Relaxed crystal structures

Si37C35 (P3m1), relaxed in r2SCAN:
{"group": "P3m1", "cell": {"a": 9.29, "c": 10.175}, "sites": [["Si", "1a", 0, 0, 0.188], ["Si", "1a", 0, 0, 0.9749], ["Si", "1b", "1/3", "2/3", 0.0025], ["Si", "1c", "2/3", "1/3", 0.0038], ["Si", "6e", 0.3329, -0.0008, 0.0018], ["Si", "1a", 0, 0, 0.5005], ["Si", "1b", "1/3", "2/3", 0.5025], ["Si", "1c", "2/3", "1/3", 0.5025], ["Si", "6e", 0.3357, 0.0006, 0.5045], ["Si", "3d", 0.1247, 0.8753, 0.2618], ["Si", "3d", 0.4447, 0.5553, 0.252], ["Si", "3d", 0.7779, 0.2221, 0.2527], ["Si", "3d", 0.1127, 0.8873, 0.7478], ["Si", "3d", 0.4444, 0.5556, 0.7531], ["Si", "3d", 0.7775, 0.2225, 0.7535], ["C", "1b", "1/3", "2/3", 0.1906], ["C", "1c", "2/3", "1/3", 0.1912], ["C", "6e", 0.3382, -0.0002, 0.19], ["C", "1a", 0, 0, 0.6887], ["C", "1b", "1/3", "2/3", 0.6903], ["C", "1c", "2/3", "1/3", 0.6909], ["C", "6e", 0.3356, 0.0012, 0.6904], ["C", "3d", 0.1138, 0.8862, 0.4466], ["C", "3d", 0.4444, 0.5556, 0.4402], ["C", "3d", 0.7779, 0.2221, 0.4405], ["C", "3d", 0.1136, 0.8864, 0.9328], ["C", "3d", 0.4443, 0.5557, 0.9402], ["C", "3d", 0.7778, 0.2222, 0.9414]]}

Si25C23 (P3m1), relaxed in r2SCAN:
{"group": "P3m1", "cell": {"a": 6.215, "c": 15.33}, "sites": [["Si", "1a", 0, 0, 0.125], ["Si", "1a", 0, 0, 0.9837], ["Si", "3d", 0.499, 0.501, 0.0026], ["Si", "3d", 0.1819, 0.8181, 0.1774], ["Si", "1c", "2/3", "1/3", 0.1714], ["Si", "1a", 0, 0, 0.3375], ["Si", "3d", 0.5004, 0.4996, 0.3414], ["Si", "3d", 0.1662, 0.8338, 0.5047], ["Si", "1c", "2/3", "1/3", 0.5055], ["Si", "1a", 0, 0, 0.6698], ["Si", "3d", 0.5005, 0.4995, 0.6691], ["Si", "3d", 0.1689, 0.8311, 0.833], ["Si", "1c", "2/3", "1/3", 0.8357], ["C", "3d", 0.4997, 0.5003, 0.1293], ["C", "3d", 0.1697, 0.8303, 0.301], ["C", "1c", "2/3", "1/3", 0.2977], ["C", "1a", 0, 0, 0.4628], ["C", "3d", 0.5006, 0.4994, 0.4649], ["C", "3d", 0.1665, 0.8335, 0.6288], ["C", "1c", "2/3", "1/3", 0.6287], ["C", "1a", 0, 0, 0.7943], ["C", "3d", 0.5008, 0.4992, 0.7928], ["C", "3d", 0.1702, 0.8298, 0.9561], ["C", "1c", "2/3", "1/3", 0.9622]]}

Si33C31 (Pm), relaxed in r2SCAN:
{"group": "Pm", "cell": {"a": 10.737, "b": 6.198, "c": 10.185, "beta": 90}, "sites": [["Si", "1a", 0, 0, 0.186], ["Si", "1a", -0.0019, 0, 0.9733], ["Si", "1b", -0.0032, 0.5, -0.0002], ["Si", "1a", 0.4984, 0, 0.0016], ["Si", "1b", 0.4983, 0.5, 0.0011], ["Si", "2c", 0.249, 0.2492, 0.001], ["Si", "2c", 0.748, 0.2509, 0.0003], ["Si", "1a", 0.1874, 0, 0.2606], ["Si", "1b", 0.165, 0.5, 0.2513], ["Si", "1a", 0.6646, 0, 0.2512], ["Si", "1b", 0.6596, 0.5, 0.2508], ["Si", "2c", 0.4177, 0.2529, 0.251], ["Si", "2c", 0.9035, 0.2753, 0.26], ["Si", "1a", -0.0018, 0, 0.4991], ["Si", "1b", -0.001, 0.5, 0.5043], ["Si", "1a", 0.4984, 0, 0.5013], ["Si", "1b", 0.4983, 0.5, 0.502], ["Si", "2c", 0.2501, 0.2525, 0.503], ["Si", "2c", 0.7459, 0.2509, 0.5029], ["Si", "1a", 0.1677, 0, 0.7466], ["Si", "1b", 0.1654, 0.5, 0.7526], ["Si", "1a", 0.6643, 0, 0.7518], ["Si", "1b", 0.664, 0.5, 0.7517], ["Si", "2c", 0.4154, 0.2503, 0.7517], ["Si", "2c", 0.9135, 0.2529, 0.7466], ["C", "1b", -0.0027, 0.5, 0.1885], ["C", "1a", 0.4985, 0, 0.1894], ["C", "1b", 0.498, 0.5, 0.1882], ["C", "2c", 0.2542, 0.2547, 0.1892], ["C", "2c", 0.7424, 0.2551, 0.1889], ["C", "1a", 0.1695, 0, 0.4454], ["C", "1b", 0.1648, 0.5, 0.4391], ["C", "1a", 0.6649, 0, 0.439], ["C", "1b", 0.6636, 0.5, 0.4389], ["C", "2c", 0.4158, 0.2507, 0.4392], ["C", "2c", 0.9125, 0.255, 0.445], ["C", "1a", -0.0016, 0, 0.6874], ["C", "1b", 0, 0.5, 0.6886], ["C", "1a", 0.498, 0, 0.6892], ["C", "1b", 0.4981, 0.5, 0.6894], ["C", "2c", 0.2495, 0.2527, 0.6891], ["C", "2c", 0.7462, 0.2502, 0.6888], ["C", "1a", 0.1689, 0, 0.9317], ["C", "1b", 0.1648, 0.5, 0.9407], ["C", "1a", 0.6649, 0, 0.9396], ["C", "1b", 0.6643, 0.5, 0.9386], ["C", "2c", 0.4154, 0.25, 0.9391], ["C", "2c", 0.9126, 0.255, 0.9313]]}

Si37C35 (P3m1), relaxed in r2SCANh:
{"group": "P3m1", "cell": {"a": 9.273, "c": 10.154}, "sites": [["Si", "1a", 0, 0, 0.188], ["Si", "1a", 0, 0, 0.9748], ["Si", "1b", "1/3", "2/3", 0.0026], ["Si", "1c", "2/3", "1/3", 0.0038], ["Si", "6e", 0.3329, -0.0008, 0.0019], ["Si", "1a", 0, 0, 0.5006], ["Si", "1b", "1/3", "2/3", 0.5026], ["Si", "1c", "2/3", "1/3", 0.5026], ["Si", "6e", 0.3357, 0.0006, 0.5045], ["Si", "3d", 0.1247, 0.8753, 0.2619], ["Si", "3d", 0.4448, 0.5552, 0.2521], ["Si", "3d", 0.7779, 0.2221, 0.2527], ["Si", "3d", 0.1127, 0.8873, 0.7478], ["Si", "3d", 0.4444, 0.5556, 0.7531], ["Si", "3d", 0.7775, 0.2225, 0.7536], ["C", "1b", "1/3", "2/3", 0.1907], ["C", "1c", "2/3", "1/3", 0.1913], ["C", "6e", 0.3382, -0.0002, 0.1901], ["C", "1a", 0, 0, 0.6888], ["C", "1b", "1/3", "2/3", 0.6904], ["C", "1c", "2/3", "1/3", 0.691], ["C", "6e", 0.3356, 0.0012, 0.6905], ["C", "3d", 0.1138, 0.8862, 0.4468], ["C", "3d", 0.4444, 0.5556, 0.4402], ["C", "3d", 0.7779, 0.2221, 0.4406], ["C", "3d", 0.1136, 0.8864, 0.9328], ["C", "3d", 0.4443, 0.5557, 0.9403], ["C", "3d", 0.7778, 0.2222, 0.9415]]}

Si33C31 (P-43m), relaxed in r2SCAN:
{"group": "P-43m", "cell": {"a": 8.782}, "sites": [["Si", "1a", 0, 0, 0], ["Si", "4e", 0.1416, 0.1416, 0.1416], ["Si", "4e", 0.6249, 0.6249, 0.6249], ["Si", "12i", 0.3777, 0.3777, 0.1251], ["Si", "12i", 0.1253, 0.1253, 0.6242], ["C", "1b", 0.5, 0.5, 0.5], ["C", "3c", 0, 0.5, 0.5], ["C", "3d", 0.5, 0, 0], ["C", "12i", 0.2558, 0.2558, 0], ["C", "12i", 0.2506, 0.2506, 0.5002]]}

Si33C31 (P3m1), relaxed in r2SCAN:
{"group": "P3m1", "cell": {"a": 3.08, "c": 81.976}, "sites": [["Si", "1c", "2/3", "1/3", 0.9822], ["Si", "1a", 0, 0, -0.0003], ["Si", "1c", "2/3", "1/3", 0.0303], ["Si", "1a", 0, 0, 0.0611], ["Si", "1c", "2/3", "1/3", 0.0919], ["Si", "1a", 0, 0, 0.1226], ["Si", "1c", "2/3", "1/3", 0.1534], ["Si", "1a", 0, 0, 0.1842], ["Si", "1c", "2/3", "1/3", 0.215], ["Si", "1a", 0, 0, 0.2458], ["Si", "1c", "2/3", "1/3", 0.2766], ["Si", "1a", 0, 0, 0.3073], ["Si", "1c", "2/3", "1/3", 0.3381], ["Si", "1a", 0, 0, 0.3689], ["Si", "1c", "2/3", "1/3", 0.3997], ["Si", "1a", 0, 0, 0.4305], ["Si", "1c", "2/3", "1/3", 0.4612], ["Si", "1a", 0, 0, 0.492], ["Si", "1c", "2/3", "1/3", 0.5228], ["Si", "1a", 0, 0, 0.5536], ["Si", "1c", "2/3", "1/3", 0.5844], ["Si", "1a", 0, 0, 0.6152], ["Si", "1c", "2/3", "1/3", 0.6459], ["Si", "1a", 0, 0, 0.6767], ["Si", "1c", "2/3", "1/3", 0.7075], ["Si", "1a", 0, 0, 0.7383], ["Si", "1c", "2/3", "1/3", 0.7691], ["Si", "1a", 0, 0, 0.7998], ["Si", "1c", "2/3", "1/3", 0.8306], ["Si", "1a", 0, 0, 0.8614], ["Si", "1c", "2/3", "1/3", 0.8922], ["Si", "1a", 0, 0, 0.923], ["Si", "1c", "2/3", "1/3", 0.9538], ["C", "1a", 0, 0, 0.0228], ["C", "1c", "2/3", "1/3", 0.0534], ["C", "1a", 0, 0, 0.0842], ["C", "1c", "2/3", "1/3", 0.115], ["C", "1a", 0, 0, 0.1458], ["C", "1c", "2/3", "1/3", 0.1766], ["C", "1a", 0, 0, 0.2073], ["C", "1c", "2/3", "1/3", 0.2381], ["C", "1a", 0, 0, 0.2689], ["C", "1c", "2/3", "1/3", 0.2997], ["C", "1a", 0, 0, 0.3305], ["C", "1c", "2/3", "1/3", 0.3613], ["C", "1a", 0, 0, 0.392], ["C", "1c", "2/3", "1/3", 0.4228], ["C", "1a", 0, 0, 0.4536], ["C", "1c", "2/3", "1/3", 0.4844], ["C", "1a", 0, 0, 0.5152], ["C", "1c", "2/3", "1/3", 0.5459], ["C", "1a", 0, 0, 0.5767], ["C", "1c", "2/3", "1/3", 0.6075], ["C", "1a", 0, 0, 0.6383], ["C", "1c", "2/3", "1/3", 0.6691], ["C", "1a", 0, 0, 0.6999], ["C", "1c", "2/3", "1/3", 0.7306], ["C", "1a", 0, 0, 0.7614], ["C", "1c", "2/3", "1/3", 0.7922], ["C", "1a", 0, 0, 0.823], ["C", "1c", "2/3", "1/3", 0.8538], ["C", "1a", 0, 0, 0.8845], ["C", "1c", "2/3", "1/3", 0.9153], ["C", "1a", 0, 0, 0.9462]]}
